Relaxed structures from a DFT study of interstitial H in amorphous InGaZnO4 of low density (5.24 g/cm³)

They can include metastable forms and reference structures, such as a clean host or a free molecule. Learned potentials proposed many of the starting structures, and made any amorphous part.

A periodic cell (24 Ga, 1 H, 24 In, 96 O and 24 Zn atoms, charge -1), relaxed in r2SCAN:
169
Lattice="13.3354 0 0 0 13.3354 0 0 0 13.3354" pbc="T T T"
O 13.105 5.117 0.041
Ga 11.082 1.208 0.092
O 6.179 8.919 0.113
In 12.917 9.637 0.214
O 9.316 1.776 0.349
O 4.572 3.296 0.537
O 4.369 11.262 0.478
Ga 8.904 3.548 0.6
In 1.052 6.615 0.555
O 3.079 6.928 0.585
Zn 7.362 7.361 0.553
O 6.697 0.533 0.717
Ga 5.583 4.852 0.673
Zn 5.032 12.964 0.681
Zn 0.029 3.41 0.776
O 10.966 9.891 0.873
Ga 2.026 0.939 1.13
O 7.125 3.795 1.178
O 1.698 2.717 1.269
Zn 5.866 2.191 1.436
O 8.829 12.307 1.514
O 11.572 0.199 1.604
O 0.135 8.174 1.613
O 3.739 0.624 1.721
In 5.582 10.037 1.724
In 10.791 11.617 1.931
In 3.221 3.817 2.087
O 12.147 2.842 2.205
O 9.529 4.225 2.218
O 4.799 5.286 2.326
O 7.707 6.678 2.341
O 3.985 8.922 2.421
O 13.105 10.806 2.389
O 0.884 0.303 2.49
O 1.828 5.473 2.542
In 3.565 6.898 2.718
In 7.475 13.289 2.722
Ga 12.597 1.18 2.796
Zn 7.746 4.801 2.875
O 5.864 11.873 2.955
Ga 11.063 4.045 3.159
Ga 13.291 9.088 3.194
O 6.935 9.335 3.242
Ga 0.945 11.95 3.25
O 2.748 11.574 3.312
O 5.919 1.416 3.407
O 12.251 5.471 3.375
H 3.531 3.038 3.694
In 4.245 13.131 3.681
Ga 7.586 7.715 3.837
Ga 3.105 9.816 3.752
Ga 0.641 4.945 3.861
O 10.466 11.224 3.941
O 1.536 8.977 4.128
O 12.089 8.539 4.423
O 12.186 0.993 4.545
O 0.857 3.23 4.475
O 6.936 4.04 4.457
O 8.305 0.119 4.647
O 10.86 3.435 4.838
O 3.449 7.051 4.831
Zn 10.492 9.503 4.843
In 6.484 10.61 4.797
Ga 6.045 2.517 4.946
Zn 12.094 6.659 4.914
O 9.043 8.211 4.879
O 4.407 9.941 5.013
O 0.43 11.896 5.024
O 2.974 0.589 5.07
O 6.548 6.851 5.165
Ga 9.596 12.24 5.164
In 2.691 2.619 5.414
Zn 12.54 2.704 5.477
O 0.62 5.895 5.483
Zn 1.733 7.577 5.575
O 9.008 5.461 5.799
O 5.613 12.35 5.786
Ga 12.53 13.042 5.768
Ga 7.179 5.22 5.852
O 8.239 11.206 5.9
O 4.637 2.982 6.068
Zn 1.876 12.774 6.104
In 4.877 7.825 6.16
Ga 7.177 13.26 6.287
O 6.88 1.738 6.413
Ga 9.42 7.143 6.364
O 10.868 12.662 6.434
Zn 10.33 4.186 6.496
O 11.222 6.867 6.627
O 6.306 9.504 6.691
Zn 0.594 4.615 7.046
O 10.405 9.681 6.954
In 4.485 10.789 6.978
O 0.339 0.329 7.067
O 0.877 8.296 7.149
O 1.668 2.91 7.171
O 12.228 3.549 7.251
O 3.563 8.944 7.482
In 8.25 9.791 7.504
O 2.595 11.702 7.505
O 6.944 4.736 7.605
In 12.139 8.493 7.579
O 8.444 7.726 7.807
Zn 11.143 11.334 7.792
O 5.038 6.679 7.922
Zn 1.47 10.113 7.927
In 5.594 2.448 8.039
O 7.887 12.991 7.982
Ga 0.955 1.587 8.244
O 9.761 3.54 8.248
O 12.817 10.423 8.29
O 1.462 5.327 8.611
O 5.205 0.497 8.948
Ga 8.175 4.17 8.907
Zn 3.819 5.468 8.934
In 6.864 6.808 8.851
Ga 11.528 3.036 8.985
In 1.42 7.369 9.043
O 4.816 11.029 9.042
In 8.759 1.18 9.111
O 4.366 3.676 9.174
In 3.433 12.72 9.236
O 2.338 1.09 9.366
O 7.316 2.603 9.358
O 12.684 7.59 9.414
In 4.173 8.74 9.518
O 7.988 10.542 9.458
O 10.701 1.433 9.565
O 13.193 2.162 9.583
O 10.762 11.772 9.645
In 6.492 12.252 9.576
O 1.931 9.383 9.7
Zn 0.597 4.301 10.005
O 8.109 5.624 10.017
O 3.209 6.913 10.038
Zn 3.023 2.796 10.09
O 11.998 4.436 10.14
O 6.16 8.306 10.131
Zn 12.497 10.735 10.211
Ga 9.2 11.527 10.484
Zn 11.626 0.091 10.575
O 13.305 12.442 10.705
O 8.192 13.15 10.744
Ga 12.249 7.761 11.158
O 3.074 12.079 11.222
O 1.718 3.42 11.278
O 6.025 11.351 11.494
Zn 0.534 1.922 11.55
Zn 9.061 6.278 11.566
Zn 1.886 9.158 11.618
In 7.12 9.488 11.557
O 11.736 9.525 11.565
O 3.859 9.16 11.722
O 10.984 6.685 11.823
Ga 1.337 12.267 11.901
Ga 4.312 10.931 12.015
In 11.509 4.65 12.122
O 8.793 10.83 12.13
O 0.499 7.867 12.195
O 10.625 13.17 12.289
O 8.536 8.002 12.376
O 9.468 4.526 12.52
O 12.228 2.462 12.671
Zn 9.97 9.317 12.679
O 1.169 10.644 12.737
O 1.329 0.531 12.807
Zn 4.538 7.642 12.841
In 8.527 13.138 12.914
O 5.959 6.255 12.976

A periodic cell (24 Ga, 1 H, 24 In, 96 O and 24 Zn atoms, charge -1), relaxed in HSE06:
169
Lattice="13.3354 0 0 0 13.3354 0 0 0 13.3354" pbc="T T T"
O 13.112 5.121 0.042
Ga 11.073 1.218 0.092
O 6.181 8.928 0.133
In 12.911 9.654 0.213
O 9.313 1.799 0.342
O 4.408 11.264 0.465
O 4.573 3.302 0.563
Ga 8.911 3.568 0.606
In 1.038 6.628 0.551
O 3.05 6.951 0.615
Zn 7.355 7.362 0.564
O 6.69 0.543 0.716
Ga 5.573 4.859 0.691
Zn 5.015 12.988 0.659
Zn 0.021 3.417 0.794
O 10.967 9.928 0.856
Ga 2.01 0.952 1.121
O 7.132 3.819 1.177
O 1.701 2.729 1.27
Zn 5.893 2.21 1.438
O 8.801 12.334 1.502
O 11.543 0.193 1.601
O 0.106 8.176 1.588
O 3.716 0.613 1.707
In 5.58 10.041 1.737
In 10.741 11.626 1.921
In 3.216 3.819 2.104
O 12.146 2.831 2.218
O 9.537 4.225 2.226
O 4.774 5.296 2.329
O 7.711 6.693 2.358
O 4.004 8.918 2.438
O 13.12 10.798 2.375
O 0.863 0.295 2.463
O 1.833 5.468 2.564
In 3.553 6.902 2.735
In 7.449 13.282 2.729
Ga 12.576 1.161 2.789
Zn 7.761 4.813 2.884
O 5.846 11.882 2.966
Ga 11.064 4.032 3.173
Ga 13.296 9.088 3.172
Ga 0.945 11.946 3.229
O 6.927 9.354 3.262
O 2.744 11.569 3.295
O 5.917 1.418 3.404
O 12.254 5.446 3.402
In 4.219 13.137 3.646
H 3.533 3.016 3.689
Ga 7.584 7.732 3.847
Ga 3.109 9.818 3.752
Ga 0.65 4.948 3.881
O 10.434 11.22 3.919
O 1.543 8.961 4.093
O 12.089 8.541 4.388
O 12.195 0.981 4.538
O 0.874 3.247 4.517
O 6.942 4.04 4.463
O 8.291 0.099 4.644
O 10.849 3.407 4.841
O 3.464 7.077 4.839
Zn 10.498 9.498 4.834
In 6.468 10.617 4.815
Ga 6.043 2.52 4.945
Zn 12.108 6.676 4.913
O 9.047 8.21 4.88
O 4.39 9.967 5.023
O 0.44 11.9 5.003
O 2.986 0.582 5.059
O 6.559 6.848 5.168
Ga 9.587 12.227 5.162
In 2.695 2.6 5.433
Zn 12.537 2.691 5.475
O 0.628 5.911 5.487
Zn 1.736 7.595 5.573
O 9.023 5.47 5.801
O 5.627 12.328 5.829
Ga 12.539 13.032 5.757
Ga 7.197 5.221 5.853
O 8.239 11.198 5.905
O 4.634 2.971 6.062
Zn 1.886 12.761 6.095
In 4.898 7.804 6.175
Ga 7.173 13.257 6.296
O 6.865 1.73 6.409
Ga 9.43 7.15 6.365
O 10.882 12.631 6.409
Zn 10.326 4.17 6.494
O 11.23 6.896 6.625
O 6.309 9.488 6.675
O 0.35 0.327 7.046
Zn 0.604 4.603 7.041
O 10.408 9.672 6.958
In 4.48 10.762 6.986
O 0.878 8.326 7.149
O 1.681 2.894 7.187
O 12.24 3.533 7.252
O 3.607 8.91 7.5
In 8.247 9.784 7.49
O 2.6 11.693 7.507
O 6.967 4.72 7.593
In 12.143 8.496 7.597
O 8.447 7.73 7.802
Zn 11.122 11.328 7.799
O 5.087 6.647 7.913
In 5.609 2.442 8.039
Zn 1.44 10.141 7.96
O 7.881 13.013 7.992
Ga 0.949 1.573 8.244
O 9.783 3.582 8.263
O 12.795 10.42 8.314
O 1.458 5.342 8.597
Ga 8.184 4.177 8.901
Zn 3.856 5.459 8.927
In 6.883 6.825 8.861
O 5.21 0.499 8.971
Ga 11.532 3.034 8.986
In 1.441 7.377 9.014
O 4.813 11.036 9.03
In 8.739 1.172 9.143
O 4.379 3.657 9.166
In 3.447 12.713 9.232
O 2.337 1.063 9.351
O 7.329 2.611 9.352
O 12.713 7.595 9.411
O 7.983 10.562 9.418
In 4.18 8.733 9.531
O 10.674 1.442 9.554
O 13.175 2.116 9.579
In 6.486 12.241 9.564
O 1.952 9.372 9.695
O 10.736 11.777 9.651
Zn 0.62 4.317 9.998
O 8.105 5.628 10.013
O 3.219 6.912 10.007
Zn 3.045 2.754 10.078
O 6.169 8.319 10.129
O 12.025 4.406 10.161
Zn 12.463 10.752 10.231
Ga 9.171 11.523 10.479
Zn 11.601 0.1 10.57
O 13.281 12.446 10.73
O 8.17 13.145 10.761
O 1.732 3.406 11.245
Ga 12.267 7.76 11.152
O 3.071 12.067 11.212
Zn 0.534 1.931 11.542
O 6.02 11.327 11.467
Zn 9.072 6.277 11.561
Zn 1.883 9.161 11.614
In 7.109 9.476 11.58
O 11.74 9.51 11.574
O 3.859 9.157 11.726
O 11 6.678 11.79
Ga 1.335 12.271 11.895
Ga 4.314 10.926 12.008
In 11.524 4.66 12.122
O 8.779 10.801 12.108
O 0.507 7.862 12.188
O 10.593 13.196 12.287
O 8.532 7.991 12.387
O 9.497 4.538 12.536
O 12.233 2.459 12.686
Zn 9.968 9.314 12.673
O 1.152 10.647 12.724
O 1.347 0.533 12.795
Zn 4.519 7.645 12.871
In 8.517 13.182 12.916
O 5.938 6.262 12.998

A periodic cell (24 Ga, 1 H, 24 In, 96 O and 24 Zn atoms, charge -1), relaxed in r2SCAN:
169
Lattice="13.3354 0 0 0 13.3354 0 0 0 13.3354" pbc="T T T"
Ga 11.064 1.197 0.141
O 4.633 3.375 0.127
O 13.187 5.062 0.143
O 6.201 8.976 0.107
In 12.881 9.616 0.226
O 6.674 0.484 0.41
O 9.307 1.793 0.397
O 4.398 11.308 0.442
Ga 5.636 4.942 0.52
Zn 7.377 7.427 0.516
Ga 9.033 3.594 0.592
In 1.093 6.608 0.568
O 3.123 6.91 0.583
O 10.901 9.894 0.798
Zn 0.152 3.358 0.877
Zn 5.01 13.012 0.871
Zn 6.153 2.26 0.963
O 7.209 3.95 0.976
Ga 2.018 0.829 1.306
O 1.845 2.653 1.363
O 8.769 12.275 1.431
O 0.109 8.136 1.605
O 11.468 0.189 1.681
In 5.542 10.059 1.714
In 10.709 11.572 1.94
O 3.705 0.548 1.966
In 3.392 3.68 2.177
O 9.598 4.278 2.236
O 4.872 5.189 2.197
O 12.183 2.85 2.253
O 7.639 6.735 2.313
O 3.99 8.875 2.44
O 12.923 10.717 2.387
In 7.519 0.036 2.619
O 0.752 0.284 2.569
O 2.009 5.369 2.636
In 3.649 6.827 2.709
Zn 7.781 4.859 2.801
Ga 12.478 1.171 2.88
O 6.366 1.72 2.876
O 5.86 11.958 2.875
O 2.472 11.43 3.028
Ga 11.158 4.118 3.182
Ga 13.194 9.001 3.205
Ga 0.726 11.891 3.239
O 12.424 5.497 3.35
O 6.822 9.321 3.282
Ga 2.971 9.753 3.677
In 4.036 12.695 3.846
Ga 0.768 4.891 3.928
Ga 7.521 7.714 3.865
O 4.094 3.015 4.037
O 10.388 11.263 3.961
O 1.448 8.884 4.138
Ga 5.888 2.668 4.396
O 6.974 4.136 4.382
O 12 8.476 4.447
O 0.99 3.173 4.524
O 12.08 1.049 4.637
O 8.186 0.135 4.668
O 3.531 7.193 4.813
O 9.041 8.115 4.847
O 4.185 10.554 4.803
In 6.449 10.712 4.757
O 11.07 3.631 4.912
Zn 12.151 6.59 4.95
Zn 10.416 9.516 4.858
O 0.225 11.868 5.008
O 2.897 0.421 5.17
O 6.574 6.774 5.227
Ga 9.456 12.242 5.206
In 2.758 2.455 5.539
Zn 12.669 2.702 5.561
O 0.701 5.82 5.565
Zn 1.774 7.535 5.603
O 8.272 10.976 5.773
O 5.611 12.416 5.767
Ga 12.373 13.042 5.818
Ga 7.219 5.121 5.905
O 9.028 5.374 5.956
O 6.186 1.965 6.082
Zn 1.663 12.672 6.143
Ga 6.936 0.309 6.168
In 4.939 7.66 6.287
Ga 9.418 7.105 6.364
O 6.163 9.479 6.529
O 10.723 12.619 6.491
Zn 10.49 4.254 6.624
O 11.219 6.751 6.65
In 4.385 10.784 6.928
O 10.382 9.548 6.966
O 4.059 3.378 7.088
Zn 0.707 4.518 7.138
O 0.165 0.226 7.162
O 1.555 2.664 7.227
O 0.889 8.197 7.187
O 12.301 3.554 7.349
In 8.144 9.713 7.409
O 2.471 11.544 7.416
O 3.612 8.866 7.451
In 12.136 8.386 7.594
H 3.275 3.472 7.658
O 6.935 4.641 7.667
O 7.752 0.007 7.791
O 8.352 7.683 7.764
Zn 11.103 11.223 7.764
Zn 1.391 10.05 7.936
O 5.035 6.572 8.069
O 9.829 3.437 8.324
O 12.764 10.319 8.301
Ga 1.192 1.228 8.383
In 5.536 2.635 8.422
O 1.691 5.208 8.67
Ga 8.26 4.168 8.928
O 4.706 11.21 8.948
In 8.909 1.253 9.014
In 6.868 6.771 8.957
O 5.079 0.655 9.065
Ga 11.759 2.94 9.057
In 1.457 7.282 9.08
In 3.203 12.93 9.134
Zn 3.861 5.441 9.224
O 7.895 10.707 9.217
O 7.403 2.611 9.434
O 12.722 7.468 9.414
O 10.876 1.371 9.546
In 4.142 8.807 9.525
In 6.408 12.397 9.463
O 10.768 11.728 9.621
O 0.185 2.037 9.717
O 1.918 9.334 9.692
O 4.536 3.808 9.939
Zn 0.953 4.044 10.046
O 8.209 5.632 10.027
O 6.168 8.397 10.065
O 12.3 4.298 10.203
O 3.215 6.977 10.194
Zn 12.497 10.7 10.205
Ga 9.129 11.539 10.31
Zn 11.642 0.005 10.633
O 8.226 13.192 10.586
O 13.309 12.375 10.78
Ga 12.318 7.716 11.159
O 3.041 12.152 11.175
O 6.039 11.403 11.383
In 7.074 9.533 11.549
O 11.763 9.467 11.546
O 1.876 3.374 11.585
Zn 3.755 3.434 11.633
Zn 9.169 6.26 11.596
Zn 1.907 9.158 11.622
Zn 0.649 1.876 11.72
O 3.887 9.27 11.703
O 11.084 6.617 11.829
O 8.777 10.827 11.971
Ga 4.331 11.071 11.962
Ga 1.354 12.221 11.969
In 11.672 4.599 12.127
O 0.552 7.833 12.2
O 8.546 8.001 12.316
O 10.601 13.185 12.31
O 9.618 4.49 12.478
Zn 9.965 9.341 12.57
O 12.302 2.408 12.771
Zn 4.502 7.72 12.787
O 1.176 10.592 12.786
In 8.496 13.103 12.794
O 1.367 0.45 12.948
O 5.95 6.37 12.853

A periodic cell (24 Ga, 1 H, 24 In, 96 O and 24 Zn atoms, charge -1), relaxed in HSE06:
169
Lattice="13.3354 0 0 0 13.3354 0 0 0 13.3354" pbc="T T T"
Ga 11.05 1.205 0.126
O 13.195 5.06 0.131
O 6.2 8.983 0.123
O 4.635 3.384 0.154
In 12.863 9.643 0.227
O 6.658 0.491 0.38
O 9.304 1.812 0.383
O 4.42 11.289 0.424
In 1.063 6.63 0.529
Zn 7.371 7.432 0.529
Ga 9.037 3.609 0.591
Ga 5.63 4.946 0.553
O 3.075 6.927 0.627
O 10.895 9.94 0.787
Zn 6.172 2.27 0.948
Zn 0.161 3.36 0.879
Zn 5.004 13.001 0.858
O 7.217 3.969 0.976
Ga 2.027 0.834 1.303
O 1.859 2.655 1.381
O 8.752 12.314 1.421
O 0.066 8.133 1.568
O 11.459 0.181 1.651
In 5.539 10.059 1.723
In 10.67 11.591 1.932
O 3.702 0.522 1.964
In 3.385 3.689 2.216
O 9.617 4.274 2.232
O 4.844 5.203 2.21
O 12.204 2.837 2.261
O 7.657 6.753 2.33
O 12.943 10.707 2.374
O 0.746 0.264 2.537
O 4.015 8.862 2.463
In 7.5 0.035 2.627
O 2.022 5.343 2.699
In 3.62 6.825 2.739
Zn 7.817 4.877 2.806
Ga 12.474 1.145 2.851
O 6.387 1.735 2.858
O 5.852 11.962 2.868
O 2.484 11.418 3.033
Ga 11.161 4.086 3.192
Ga 13.206 8.993 3.177
Ga 0.739 11.88 3.221
O 6.826 9.345 3.288
O 12.423 5.453 3.393
Ga 2.984 9.747 3.682
In 4.038 12.685 3.841
Ga 7.525 7.739 3.87
O 10.377 11.256 3.938
Ga 0.773 4.872 3.969
O 4.104 3.012 4.053
O 1.465 8.847 4.092
Ga 5.911 2.679 4.381
O 6.973 4.165 4.375
O 12.013 8.473 4.412
O 12.073 1.004 4.599
O 1.003 3.171 4.606
O 8.198 0.122 4.652
O 3.543 7.203 4.837
O 9.045 8.13 4.846
Zn 10.437 9.509 4.843
O 4.181 10.559 4.812
In 6.443 10.716 4.768
O 11.033 3.551 4.901
Zn 12.168 6.605 4.954
O 0.246 11.859 4.989
O 2.916 0.422 5.158
O 6.581 6.799 5.232
Ga 9.463 12.232 5.194
Zn 12.643 2.65 5.55
In 2.794 2.44 5.564
O 0.705 5.826 5.58
Zn 1.772 7.538 5.608
O 5.622 12.418 5.749
O 8.268 10.987 5.773
Ga 12.388 13.02 5.792
Ga 7.248 5.151 5.888
O 9.059 5.398 5.91
O 6.215 1.963 6.035
Ga 6.941 0.315 6.147
Zn 1.679 12.67 6.129
In 4.95 7.661 6.302
Ga 9.434 7.121 6.358
O 6.162 9.484 6.522
O 10.746 12.591 6.465
Zn 10.473 4.218 6.596
O 11.229 6.786 6.648
In 4.378 10.775 6.933
O 10.391 9.551 6.958
O 0.187 0.291 7.091
Zn 0.721 4.489 7.132
O 4.111 3.335 7.151
O 0.886 8.202 7.195
O 1.654 2.676 7.29
O 12.316 3.518 7.333
In 8.143 9.721 7.392
O 2.462 11.527 7.396
O 3.644 8.866 7.475
In 12.138 8.399 7.604
H 3.286 3.364 7.67
O 6.99 4.751 7.664
O 8.361 7.703 7.75
O 7.725 0.048 7.793
Zn 11.089 11.218 7.774
Zn 1.39 10.048 7.959
O 5.029 6.602 8.103
O 9.832 3.455 8.311
O 12.756 10.32 8.322
Ga 1.201 1.219 8.382
In 5.502 2.618 8.553
O 1.67 5.212 8.671
Ga 8.278 4.205 8.912
In 6.89 6.782 8.937
O 4.707 11.294 8.902
In 8.88 1.267 9.016
Ga 11.753 2.93 9.039
In 1.431 7.271 9.082
In 3.211 12.923 9.142
O 5.074 0.678 9.185
Zn 3.835 5.418 9.203
O 7.896 10.745 9.169
O 7.411 2.656 9.418
O 12.709 7.48 9.414
O 10.844 1.374 9.518
In 4.142 8.701 9.531
In 6.403 12.402 9.462
O 10.744 11.725 9.627
O 0.173 2.013 9.704
O 1.935 9.3 9.686
O 4.536 3.83 10
Zn 0.943 4.03 10.039
O 8.22 5.654 10.024
O 6.18 8.395 10.059
O 12.289 4.268 10.206
O 3.174 6.936 10.198
Zn 12.469 10.715 10.22
Ga 9.099 11.544 10.305
Zn 11.607 0.01 10.618
O 8.208 13.201 10.587
O 13.282 12.386 10.809
Ga 12.313 7.724 11.156
O 3.028 12.119 11.17
O 6.025 11.364 11.35
O 1.862 3.364 11.58
Zn 9.181 6.268 11.595
Zn 1.903 9.164 11.612
In 7.056 9.514 11.567
O 11.758 9.463 11.561
Zn 0.645 1.865 11.711
Zn 3.735 3.44 11.682
O 3.887 9.242 11.697
O 11.098 6.606 11.815
O 8.749 10.815 11.949
Ga 4.327 11.045 11.947
Ga 1.349 12.221 11.968
In 11.68 4.599 12.121
O 0.554 7.826 12.17
O 8.542 8.001 12.332
O 10.562 13.21 12.294
O 9.64 4.499 12.489
Zn 9.95 9.358 12.572
O 12.303 2.402 12.776
Zn 4.477 7.72 12.837
O 1.153 10.59 12.771
In 8.479 13.14 12.789
O 1.396 0.449 12.941
O 5.924 6.378 12.897

A periodic cell (24 Ga, 24 In, 96 O and 24 Zn atoms), relaxed in r2SCAN:
168
Lattice="13.3354 0 0 0 13.3354 0 0 0 13.3354" pbc="T T T"
Ga 11.059 1.218 0.034
O 13.24 5.078 0.144
O 6.173 8.984 0.059
O 4.659 3.385 0.162
In 12.859 9.661 0.153
O 4.329 11.32 0.325
O 6.665 0.478 0.404
O 9.317 1.788 0.416
In 1.066 6.684 0.502
Zn 7.365 7.438 0.486
Ga 5.66 4.942 0.586
O 3.091 6.864 0.612
Ga 9.064 3.583 0.675
O 10.901 9.946 0.778
Zn 4.978 12.998 0.821
Zn 6.156 2.265 0.96
Zn 0.197 3.427 0.98
O 7.246 3.953 1.037
Ga 2.038 0.82 1.312
O 1.878 2.645 1.377
O 8.787 12.312 1.442
O 11.524 0.178 1.522
O 0.064 8.182 1.55
In 5.478 10.09 1.637
In 10.72 11.608 1.944
O 3.733 0.578 1.959
O 4.879 5.178 2.25
In 3.434 3.619 2.266
O 7.703 6.738 2.266
O 12.365 2.878 2.438
O 9.671 4.168 2.365
O 3.958 8.861 2.369
O 12.914 10.789 2.376
In 7.468 0.035 2.598
O 0.776 0.289 2.588
In 3.622 6.794 2.728
Ga 12.463 1.109 2.786
Zn 7.864 4.884 2.836
O 2.054 5.236 2.795
O 5.805 11.963 2.813
O 6.325 1.724 2.874
O 2.51 11.474 2.995
Ga 13.168 9.062 3.142
O 6.771 9.364 3.191
Ga 11.229 4.058 3.33
Ga 0.766 11.897 3.257
O 12.488 5.432 3.418
Ga 2.966 9.765 3.603
Ga 7.509 7.779 3.76
In 4.025 12.772 3.856
O 10.446 11.417 3.997
Ga 0.83 4.864 4.1
O 1.412 8.961 4.082
O 4.076 3.027 4.158
Ga 5.877 2.693 4.387
O 7 4.118 4.376
O 11.946 8.556 4.366
O 11.912 0.956 4.496
O 8.101 0.194 4.669
In 6.378 10.704 4.711
O 3.49 7.267 4.787
O 8.984 8.296 4.75
Zn 10.396 9.631 4.807
O 4.141 10.515 4.791
Zn 12.179 6.712 4.858
O 0.281 11.87 5.038
O 11.297 3.63 5.124
O 6.523 6.849 5.097
O 2.869 0.529 5.165
Ga 9.36 12.304 5.207
O 1.139 3.369 5.297
O 9.036 5.573 5.524
O 0.656 6.026 5.557
Zn 1.772 7.701 5.599
Ga 12.233 12.908 5.631
Zn 12.683 2.395 5.693
O 8.211 10.991 5.72
O 5.509 12.444 5.656
Ga 7.242 5.251 5.779
In 3.106 2.433 5.969
Ga 6.812 0.321 6.133
O 5.994 1.949 6.091
Ga 9.377 7.253 6.22
In 4.928 7.694 6.233
Zn 1.622 12.897 6.236
Zn 10.472 4.658 6.449
O 6.108 9.517 6.509
O 10.643 12.627 6.494
O 11.161 6.756 6.562
O 13.282 0.531 6.847
Zn 0.758 4.59 6.925
O 10.347 9.55 6.911
In 4.259 10.761 6.88
O 0.814 8.283 7.165
O 3.994 3.656 7.353
O 3.535 8.856 7.4
In 8.07 9.752 7.387
O 2.356 11.659 7.505
O 7.147 4.915 7.569
In 12.073 8.405 7.569
O 12.915 3.057 7.682
O 8.327 7.713 7.664
O 7.64 13.247 7.734
Zn 11.014 11.222 7.759
O 2.33 1.206 8.019
O 5.007 6.65 8.042
Zn 1.321 10.097 8.004
O 10.12 4.016 8.216
Ga 0.551 1.483 8.324
O 12.681 10.341 8.316
In 5.428 2.667 8.528
O 1.561 5.133 8.535
Ga 8.388 4.268 8.815
Zn 3.767 5.191 8.833
O 4.735 11.31 8.794
In 6.886 6.745 8.9
In 8.807 1.095 8.977
In 1.377 7.23 8.984
In 3.308 12.933 9.047
O 7.521 2.679 9.099
Ga 11.581 3.159 9.052
O 5.095 0.708 9.215
O 7.938 10.677 9.244
O 10.715 1.561 9.409
O 12.647 7.432 9.359
In 6.401 12.358 9.449
In 4.113 8.484 9.455
O 1.931 9.231 9.641
O 10.724 11.882 9.569
O 13.303 1.534 10.031
O 8.218 5.627 10.035
O 3.105 6.717 10.019
O 6.162 8.365 10.006
O 4.716 3.939 10.052
Zn 1.02 4.183 10.102
Zn 12.352 10.718 10.21
O 12.399 4.232 10.285
Ga 9.143 11.561 10.346
Zn 11.751 0.209 10.497
O 8.145 13.182 10.577
O 13.235 12.264 10.845
O 2.979 12.134 11.028
Ga 12.265 7.709 11.109
O 5.975 11.34 11.304
O 1.938 3.352 11.497
O 11.671 9.441 11.516
In 7.055 9.515 11.491
Zn 9.163 6.241 11.603
Zn 1.876 9.162 11.553
O 3.859 9.18 11.63
Zn 3.828 3.525 11.653
Zn 0.71 1.902 11.822
O 11.082 6.574 11.803
Ga 4.263 11.011 11.849
Ga 1.334 12.205 11.943
O 8.744 10.866 11.995
O 0.504 7.855 12.136
O 10.557 13.314 12.122
In 11.686 4.589 12.196
O 8.532 8.01 12.288
O 9.64 4.504 12.572
Zn 9.914 9.356 12.598
O 1.221 10.57 12.778
In 8.502 13.136 12.803
O 12.33 2.473 12.861
O 5.926 6.369 12.905
Zn 4.49 7.728 12.851
O 1.42 0.418 12.952
